Relaxed structures: Cs2Pd2CoS4

In Cs2Pd2CoS4, a fraction x of the Pd atoms was replaced by Ni. Every composition used one cell of 9 atoms with 2 of these sites, and the atoms and the lattice relaxed.

Cs2Pd2CoS4 (Fmmm), spin-polarized, relaxed in N12 (VASP):
{"group": "Fmmm", "cell": {"a": 6.262, "b": 10.048, "c": 14.841}, "sites": [["Co", "4a", 0, 0, 0], ["Cs", "8i", 0, 0, 0.3401], ["Pd", "8e", 0.25, 0.25, 0], ["S", "16m", 0, 0.1603, 0.0997]]}

Cs2Pd2CoS4 (Fmmm), spin-polarized, relaxed in r2SCAN+rVV10 (our DFT code):
{"group": "Fmmm", "cell": {"a": 6.288, "b": 10.177, "c": 14.278}, "sites": [["Co", "4a", 0, 0, 0], ["Cs", "8i", 0, 0, 0.3367], ["Pd", "8e", 0.25, 0.25, 0], ["S", "16m", 0, 0.1604, 0.1052]]}

Cs2Pd2CoS4 (Fmmm), spin-polarized, relaxed in r2SCAN0 (our DFT code):
{"group": "Fmmm", "cell": {"a": 6.301, "b": 10.247, "c": 14.609}, "sites": [["Co", "4a", 0, 0, 0], ["Cs", "8i", 0, 0, 0.336], ["Pd", "8e", 0.25, 0.25, 0], ["S", "16m", 0, 0.1626, 0.1019]]}

Cs2NiPdCoS4 (C2/m), spin-polarized, relaxed in PBEsol (our DFT code):
{"group": "C2/m", "cell": {"a": 6.061, "b": 14.576, "c": 5.662, "beta": 119.01}, "sites": [["Co", "2a", 0, 0, 0], ["Cs", "4g", 0, 0.3379, 0], ["Ni", "2c", 0, 0, 0.5], ["Pd", "2d", 0, 0.5, 0.5], ["S", "8j", 0.1539, 0.0999, 0.3288]]}

Cs2NiPdCoS4 (C2/m), spin-polarized, relaxed in r2SCAN (our DFT code):
{"group": "C2/m", "cell": {"a": 6.129, "b": 14.781, "c": 5.767, "beta": 118.77}, "sites": [["Co", "2a", 0, 0, 0], ["Cs", "4g", 0, 0.3364, 0], ["Ni", "2c", 0, 0, 0.5], ["Pd", "2d", 0, 0.5, 0.5], ["S", "8j", 0.1542, 0.0989, 0.3292]]}

Cs2NiPdCoS4 (C2/m), spin-polarized, relaxed in N12 (VASP):
{"group": "C2/m", "cell": {"a": 6.053, "b": 15.014, "c": 5.71, "beta": 119.6}, "sites": [["Co", "2a", 0, 0, 0], ["Cs", "4g", 0, 0.34, 0], ["Ni", "2c", 0, 0, 0.5], ["Pd", "2d", 0, 0.5, 0.5], ["S", "8j", 0.152, 0.0964, 0.3284]]}

Cs2NiPdCoS4 (C2/m), spin-polarized, relaxed in r2SCAN+rVV10 (our DFT code):
{"group": "C2/m", "cell": {"a": 6.1, "b": 14.355, "c": 5.821, "beta": 120.2}, "sites": [["Co", "2a", 0, 0, 0], ["Cs", "4g", 0, 0.335, 0], ["Ni", "2c", 0, 0, 0.5], ["Pd", "2d", 0, 0.5, 0.5], ["S", "8j", 0.1499, 0.1021, 0.3299]]}

Cs2NiPdCoS4 (C2/m), spin-polarized, relaxed in r2SCAN0 (our DFT code):
{"group": "C2/m", "cell": {"a": 6.132, "b": 14.749, "c": 5.897, "beta": 120.43}, "sites": [["Co", "2a", 0, 0, 0], ["Cs", "4g", 0, 0.3339, 0], ["Ni", "2c", 0, 0, 0.5], ["Pd", "2d", 0, 0.5, 0.5], ["S", "8j", 0.1555, 0.0998, 0.3363]]}

Cs2Ni2CoS4 (Fmmm), spin-polarized, relaxed in PBEsol (our DFT code):
{"group": "Fmmm", "cell": {"a": 5.83, "b": 9.788, "c": 14.797}, "sites": [["Co", "4a", 0, 0, 0], ["Cs", "8i", 0, 0, 0.3381], ["Ni", "8e", 0.25, 0.25, 0], ["S", "16m", 0, 0.1683, 0.0964]]}

Cs2Ni2CoS4 (Fmmm), spin-polarized, relaxed in r2SCAN (our DFT code):
{"group": "Fmmm", "cell": {"a": 5.901, "b": 9.976, "c": 15.024}, "sites": [["Co", "4a", 0, 0, 0], ["Cs", "8i", 0, 0, 0.3362], ["Ni", "8e", 0.25, 0.25, 0], ["S", "16m", 0, 0.1685, 0.0955]]}

Cs2Ni2CoS4 (Fmmm), spin-polarized, relaxed in N12 (VASP):
{"group": "Fmmm", "cell": {"a": 5.824, "b": 9.818, "c": 15.39}, "sites": [["Co", "4a", 0, 0, 0], ["Cs", "8i", 0, 0, 0.3416], ["Ni", "8e", 0.25, 0.25, 0], ["S", "16m", 0, 0.168, 0.0922]]}

Cs2Ni2CoS4 (Fmmm), spin-polarized, relaxed in r2SCAN+rVV10 (our DFT code):
{"group": "Fmmm", "cell": {"a": 5.877, "b": 9.928, "c": 14.545}, "sites": [["Co", "4a", 0, 0, 0], ["Cs", "8i", 0, 0, 0.3341], ["Ni", "8e", 0.25, 0.25, 0], ["S", "16m", 0, 0.1687, 0.0987]]}

Cs2Ni2CoS4 (Fmmm), spin-polarized, relaxed in r2SCAN0 (our DFT code):
{"group": "Fmmm", "cell": {"a": 5.909, "b": 10.028, "c": 14.924}, "sites": [["Co", "4a", 0, 0, 0], ["Cs", "8i", 0, 0, 0.3347], ["Ni", "8e", 0.25, 0.25, 0], ["S", "16m", 0, 0.1694, 0.0962]]}
